Relaxed structures from a DFT study of a free-standing (001) film of 6 cation layers cut from monoclinic (P21/c) ZrO2; 1×2 cell, bare

They can include metastable forms, forms that only their symmetry keeps from distorting, and reference structures, such as a clean host or a free molecule. Many lattices were held, and may come from another functional. Learned potentials proposed many of the starting structures, and made any amorphous part.

A film (48 O and 24 Zr atoms), relaxed in r2SCAN+rVV10:
72
Lattice="5.1297 0 0 0 10.4672 0 0 0 29.4" pbc="T T F"
O 4.368 1.907 6.978
O 4.131 6.549 7.062
O 4.851 9.535 7.158
O 1.455 4.286 7.267
Zr 3.541 0.415 7.893
Zr 2.86 5.474 8.046
Zr 0.414 2.929 8.208
Zr 4.981 7.927 8.284
O 1.901 1.568 8.589
O 1.659 6.989 8.589
O 3.849 3.968 9.178
O 3.524 9.217 9.357
O 4.318 1.29 9.589
O 3.979 6.529 9.682
O 1.101 3.666 10.111
O 0.816 8.813 10.116
Zr 2.641 2.353 10.498
Zr 2.489 7.725 10.57
Zr 4.831 5.005 10.925
Zr 4.826 10.219 10.975
O 1.396 0.954 11.299
O 1.322 6.208 11.3
O 3.286 3.874 11.88
O 3.248 9.125 11.977
O 3.733 1.335 12.201
O 3.701 6.562 12.23
O 0.496 4.266 12.784
O 0.501 9.505 12.818
Zr 2.162 0.23 13.188
Zr 2.159 5.46 13.163
Zr 4.399 2.841 13.575
Zr 4.384 8.053 13.593
O 0.943 6.902 13.938
O 0.928 1.661 13.954
O 2.832 3.952 14.549
O 2.828 9.189 14.57
O 3.291 6.504 14.83
O 3.286 1.275 14.852
O 0.061 3.566 15.446
O 0.046 8.791 15.463
Zr 1.72 2.386 15.826
Zr 1.736 7.641 15.807
Zr 3.955 4.996 16.212
Zr 3.96 10.234 16.237
O 0.491 0.962 16.616
O 0.488 6.189 16.582
O 2.384 3.892 17.199
O 2.417 9.132 17.171
O 2.87 6.569 17.423
O 2.831 1.354 17.521
O 4.721 4.274 18.102
O 4.794 9.488 18.101
Zr 1.29 5.478 18.426
Zr 1.285 0.224 18.475
Zr 3.625 7.971 18.831
Zr 3.474 2.875 18.902
O 5.015 1.563 19.29
O 0.17 6.884 19.284
O 2.136 9.168 19.719
O 1.799 3.939 19.811
O 2.592 6.48 20.043
O 2.267 1.262 20.222
O 4.216 3.662 20.811
O 4.457 8.707 20.812
Zr 1.135 7.771 21.117
Zr 0.572 2.301 21.193
Zr 3.256 10.224 21.355
Zr 2.575 4.815 21.506
O 4.66 0.945 22.134
O 1.265 6.163 22.242
O 1.984 9.149 22.338
O 1.748 3.323 22.422

A film (48 O and 24 Zr atoms), relaxed in r2SCAN+rVV10:
72
Lattice="5.1297 0 0 0 10.4672 0 0 0 29.4" pbc="T T F"
O 4.124 1.501 7.02
O 4.128 6.731 7.01
O 1.334 4.174 7.333
O 1.334 9.411 7.324
Zr 2.892 0.224 7.924
Zr 2.897 5.457 7.921
Zr 0.156 8.015 8.141
Zr 0.155 2.781 8.152
O 1.637 1.521 8.692
O 1.644 6.761 8.678
O 3.708 3.903 9.066
O 3.71 9.136 9.056
O 4.033 1.216 9.609
O 4.04 6.449 9.596
O 0.922 3.566 10.08
O 0.926 8.804 10.07
Zr 2.565 2.378 10.522
Zr 2.568 7.61 10.51
Zr 4.843 4.988 10.868
Zr 4.848 10.22 10.866
O 1.332 0.969 11.307
O 1.338 6.191 11.291
O 3.269 3.896 11.83
O 3.273 9.13 11.815
O 3.696 1.337 12.201
O 3.7 6.569 12.176
O 0.499 9.489 12.749
O 0.493 4.254 12.762
Zr 2.157 0.212 13.149
Zr 2.162 5.443 13.141
Zr 4.408 2.82 13.546
Zr 4.407 8.053 13.523
O 0.925 1.63 13.941
O 0.937 6.882 13.907
O 2.839 3.926 14.513
O 2.845 9.159 14.484
O 3.284 1.251 14.833
O 3.295 6.483 14.785
O 0.069 3.55 15.419
O 0.066 8.794 15.401
Zr 1.73 2.369 15.801
Zr 1.746 7.626 15.761
Zr 3.967 4.984 16.175
Zr 3.978 10.219 16.19
O 0.494 6.186 16.55
O 0.492 0.958 16.597
O 2.432 9.124 17.11
O 2.397 3.883 17.164
O 2.88 6.558 17.383
O 2.837 1.342 17.495
O 4.735 4.26 18.067
O 4.814 9.462 18.052
Zr 1.294 0.212 18.443
Zr 1.304 5.465 18.389
Zr 3.644 7.955 18.789
Zr 3.488 2.863 18.87
O 5.018 1.538 19.268
O 0.181 6.864 19.255
O 2.156 9.153 19.672
O 1.812 3.926 19.776
O 2.606 6.466 20.005
O 2.274 1.248 20.193
O 4.229 3.649 20.778
O 4.479 8.703 20.766
Zr 1.154 7.759 21.077
Zr 0.584 2.287 21.165
Zr 3.276 10.214 21.315
Zr 2.588 4.803 21.472
O 4.67 0.935 22.11
O 1.283 6.155 22.208
O 2.005 9.139 22.296
O 1.76 3.314 22.39
